Relaxed structures: Ni6In2C

Films of Ni6In2C with (111) faces were cut to different thicknesses. Each has the bulk's composition, and bare surfaces. Indices refer to the conventional cell of the ordered crystal (Fm-3m). The in-plane lattice was held at the bulk's, and all atoms relaxed.

The (111) surface of Ni6In2C (Fm-3m), 4.3 Å film, relaxed in r2SCAN:
9
Lattice="5.3169 0 0 -2.6584 4.6046 0 0 0 15.1841" pbc="T T F"
In 0 0 6.123
Ni 2.658 0.089 6.639
Ni 1.407 2.258 6.639
Ni 3.91 2.258 6.639
C 0 3.07 7.592
Ni 0 1.446 8.545
Ni -1.407 3.882 8.545
Ni 1.407 3.882 8.545
In 2.658 1.535 9.061

The (111) surface of Ni6In2C (Fm-3m), 4.3 Å film, relaxed in PBEsol:
9
Lattice="5.2964 0 0 -2.6482 4.5868 0 0 0 15.1841" pbc="T T F"
In 0 0 6.146
Ni 2.648 0.085 6.633
Ni 1.397 2.251 6.633
Ni 3.899 2.251 6.633
C 0 3.058 7.592
Ni 0 1.444 8.551
Ni -1.397 3.865 8.551
Ni 1.397 3.865 8.551
In 2.648 1.529 9.038

The (111) surface of Ni6In2C (Fm-3m), 4.3 Å film, relaxed in r2SCAN+rVV10:
9
Lattice="5.298 0 0 -2.649 4.5882 0 0 0 15.1841" pbc="T T F"
In 0 0 6.122
Ni 2.649 0.091 6.638
Ni 1.403 2.249 6.638
Ni 3.895 2.249 6.638
C 0 3.059 7.592
Ni 0 1.439 8.546
Ni -1.403 3.869 8.546
Ni 1.403 3.869 8.546
In 2.649 1.529 9.062

The (111) surface of Ni6In2C (Fm-3m), 8.6 Å film, relaxed in r2SCAN:
18
Lattice="5.3169 0 0 -2.6584 4.6046 0 0 0 19.5086" pbc="T T F"
In 0 0 6.156
Ni 2.658 0.044 6.599
Ni 1.367 2.28 6.599
Ni 3.95 2.28 6.599
C 0 3.07 7.571
Ni 0 1.487 8.676
In 2.658 1.535 8.727
Ni -1.37 3.861 8.676
Ni 1.37 3.861 8.676
Ni 1.288 0.744 10.833
Ni 4.029 0.744 10.833
In 0 3.07 10.781
Ni 2.658 3.117 10.833
C 2.658 1.535 11.938
Ni -1.291 2.324 12.909
Ni 1.291 2.324 12.909
Ni 0 4.561 12.909
In 0 0 13.353

The (111) surface of Ni6In2C (Fm-3m), 8.6 Å film, relaxed in PBEsol:
18
Lattice="5.2964 0 0 -2.6482 4.5868 0 0 0 19.5086" pbc="T T F"
In 0 0 6.183
Ni 2.648 0.044 6.607
Ni 1.362 2.271 6.607
Ni 3.934 2.271 6.607
C 0 3.058 7.583
Ni 0 1.481 8.68
In 2.648 1.529 8.73
Ni -1.366 3.846 8.68
Ni 1.366 3.846 8.68
Ni 1.283 0.741 10.829
Ni 4.014 0.741 10.829
In 0 3.058 10.778
Ni 2.648 3.106 10.829
C 2.648 1.529 11.925
Ni -1.286 2.315 12.901
Ni 1.286 2.315 12.901
Ni 0 4.543 12.901
In 0 0 13.326

The (111) surface of Ni6In2C (Fm-3m), 8.6 Å film, relaxed in r2SCAN+rVV10:
18
Lattice="5.298 0 0 -2.649 4.5882 0 0 0 19.5086" pbc="T T F"
In 0 0 6.163
Ni 2.649 0.046 6.604
Ni 1.365 2.271 6.604
Ni 3.933 2.271 6.604
C 0 3.059 7.577
Ni 0 1.479 8.679
In 2.649 1.529 8.732
Ni -1.368 3.849 8.679
Ni 1.368 3.849 8.679
Ni 1.281 0.739 10.83
Ni 4.017 0.739 10.83
In 0 3.059 10.776
Ni 2.649 3.109 10.83
C 2.649 1.529 11.931
Ni -1.284 2.317 12.905
Ni 1.284 2.317 12.905
Ni 0 4.542 12.905
In 0 0 13.346

The (111) surface of Ni6In2C (Fm-3m), 13.0 Å film, relaxed in r2SCAN:
27
Lattice="5.3169 0 0 -2.6584 4.6046 0 0 0 23.833" pbc="T T F"
In 0 0 6.145
Ni 2.658 0.036 6.59
Ni 1.36 2.285 6.59
Ni 3.957 2.285 6.59
C 0 3.07 7.569
Ni 0 1.488 8.674
In 2.658 1.535 8.7
Ni -1.369 3.86 8.674
Ni 1.369 3.86 8.674
Ni 1.312 0.758 10.83
Ni 4.005 0.758 10.83
In 0 3.07 10.805
Ni 2.658 3.089 10.83
C 2.658 1.535 11.917
In 0 0 13.028
Ni -1.312 2.312 13.003
Ni 1.312 2.312 13.003
Ni 0 4.585 13.003
In 2.658 1.535 15.133
Ni 0 1.581 15.159
Ni -1.289 3.814 15.159
Ni 1.289 3.814 15.159
C 0 0 16.264
Ni 1.36 0.785 17.243
Ni 3.957 0.785 17.243
Ni 2.658 3.034 17.243
In 0 3.07 17.688

The (111) surface of Ni6In2C (Fm-3m), 13.0 Å film, relaxed in PBEsol:
27
Lattice="5.2964 0 0 -2.6482 4.5868 0 0 0 23.833" pbc="T T F"
In 0 0 6.182
Ni 2.648 0.035 6.606
Ni 1.355 2.276 6.606
Ni 3.942 2.276 6.606
C 0 3.058 7.591
Ni 0 1.482 8.687
In 2.648 1.529 8.711
Ni -1.364 3.846 8.687
Ni 1.364 3.846 8.687
Ni 1.306 0.754 10.833
Ni 3.99 0.754 10.833
In 0 3.058 10.81
Ni 2.648 3.079 10.833
C 2.648 1.529 11.917
In 0 0 13.023
Ni -1.306 2.304 13
Ni 1.306 2.304 13
Ni 0 4.566 13
In 2.648 1.529 15.122
Ni 0 1.576 15.146
Ni -1.284 3.799 15.146
Ni 1.284 3.799 15.146
C 0 0 16.242
Ni 1.355 0.782 17.227
Ni 3.942 0.782 17.227
Ni 2.648 3.022 17.227
In 0 3.058 17.651

The (111) surface of Ni6In2C (Fm-3m), 13.0 Å film, relaxed in r2SCAN+rVV10:
27
Lattice="5.298 0 0 -2.649 4.5882 0 0 0 23.833" pbc="T T F"
In 0 0 6.16
Ni 2.649 0.038 6.602
Ni 1.358 2.275 6.602
Ni 3.94 2.275 6.602
C 0 3.059 7.583
Ni 0 1.48 8.685
In 2.649 1.529 8.712
Ni -1.367 3.848 8.685
Ni 1.367 3.848 8.685
Ni 1.304 0.753 10.832
Ni 3.994 0.753 10.832
In 0 3.059 10.808
Ni 2.649 3.082 10.832
C 2.649 1.529 11.917
In 0 0 13.025
Ni -1.304 2.306 13.001
Ni 1.304 2.306 13.001
Ni 0 4.565 13.001
In 2.649 1.529 15.121
Ni 0 1.579 15.148
Ni -1.282 3.799 15.148
Ni 1.282 3.799 15.148
C 0 0 16.25
Ni 1.358 0.784 17.231
Ni 3.94 0.784 17.231
Ni 2.649 3.02 17.231
In 0 3.059 17.673

The (111) surface of Ni6In2C (Fm-3m), 17.3 Å film, relaxed in r2SCAN:
36
Lattice="5.3169 0 0 -2.6584 4.6046 0 0 0 28.1575" pbc="T T F"
In 0 0 6.139
Ni 2.658 0.035 6.58
Ni 1.36 2.285 6.58
Ni 3.957 2.285 6.58
C 0 3.07 7.561
Ni 0 1.49 8.668
In 2.658 1.535 8.69
Ni -1.368 3.86 8.668
Ni 1.368 3.86 8.668
Ni 1.314 0.759 10.821
Ni 4.003 0.759 10.821
In 0 3.07 10.801
Ni 2.658 3.087 10.821
C 2.658 1.535 11.911
In 0 0 13.003
Ni -1.313 2.312 12.999
Ni 1.313 2.312 12.999
Ni 0 4.586 12.999
In 2.658 1.535 15.155
Ni 0 1.553 15.158
Ni -1.313 3.828 15.158
Ni 1.313 3.828 15.158
C 0 0 16.246
Ni 1.345 0.776 17.336
Ni 3.972 0.776 17.336
Ni 2.658 3.052 17.336
In 0 3.07 17.356
In 0 0 19.467
Ni 2.658 0.045 19.49
Ni 1.368 2.28 19.49
Ni 3.949 2.28 19.49
C 0 3.07 20.597
Ni 0 1.499 21.577
Ni -1.36 3.855 21.577
Ni 1.36 3.855 21.577
In 2.658 1.535 22.019

The (111) surface of Ni6In2C (Fm-3m), 17.3 Å film, relaxed in PBEsol:
36
Lattice="5.2964 0 0 -2.6482 4.5868 0 0 0 28.1575" pbc="T T F"
In 0 0 6.184
Ni 2.648 0.036 6.604
Ni 1.355 2.276 6.604
Ni 3.942 2.276 6.604
C 0 3.058 7.59
Ni 0 1.484 8.689
In 2.648 1.529 8.709
Ni -1.363 3.845 8.689
Ni 1.363 3.845 8.689
Ni 1.308 0.755 10.833
Ni 3.989 0.755 10.833
In 0 3.058 10.814
Ni 2.648 3.077 10.833
C 2.648 1.529 11.92
In 0 0 13.007
Ni -1.307 2.303 13.004
Ni 1.307 2.303 13.004
Ni 0 4.567 13.004
Ni 0 1.549 15.153
In 2.648 1.529 15.15
Ni -1.307 3.812 15.153
Ni 1.307 3.812 15.153
C 0 0 16.238
Ni 1.341 0.774 17.325
Ni 3.956 0.774 17.325
Ni 2.648 3.039 17.325
In 0 3.058 17.344
In 0 0 19.448
Ni 2.648 0.045 19.469
Ni 1.363 2.271 19.469
Ni 3.933 2.271 19.469
C 0 3.058 20.567
Ni 0 1.493 21.553
Ni -1.355 3.84 21.553
Ni 1.355 3.84 21.553
In 2.648 1.529 21.974

The (111) surface of Ni6In2C (Fm-3m), 17.3 Å film, relaxed in r2SCAN+rVV10:
36
Lattice="5.298 0 0 -2.649 4.5882 0 0 0 28.1575" pbc="T T F"
In 0 0 6.16
Ni 2.649 0.038 6.599
Ni 1.358 2.275 6.599
Ni 3.94 2.275 6.599
C 0 3.059 7.582
Ni 0 1.482 8.686
In 2.649 1.529 8.709
Ni -1.366 3.847 8.686
Ni 1.366 3.847 8.686
Ni 1.306 0.754 10.83
Ni 3.992 0.754 10.83
In 0 3.059 10.811
Ni 2.649 3.08 10.83
C 2.649 1.529 11.919
In 0 0 13.007
Ni -1.306 2.305 13.005
Ni 1.306 2.305 13.005
Ni 0 4.566 13.005
In 2.649 1.529 15.15
Ni 0 1.551 15.152
Ni -1.306 3.813 15.152
Ni 1.306 3.813 15.152
C 0 0 16.239
Ni 1.343 0.775 17.327
Ni 3.955 0.775 17.327
Ni 2.649 3.038 17.327
In 0 3.059 17.346
In 0 0 19.448
Ni 2.649 0.048 19.472
Ni 1.366 2.27 19.472
Ni 3.932 2.27 19.472
C 0 3.059 20.576
Ni 0 1.491 21.558
Ni -1.358 3.843 21.558
Ni 1.358 3.843 21.558
In 2.649 1.529 21.997
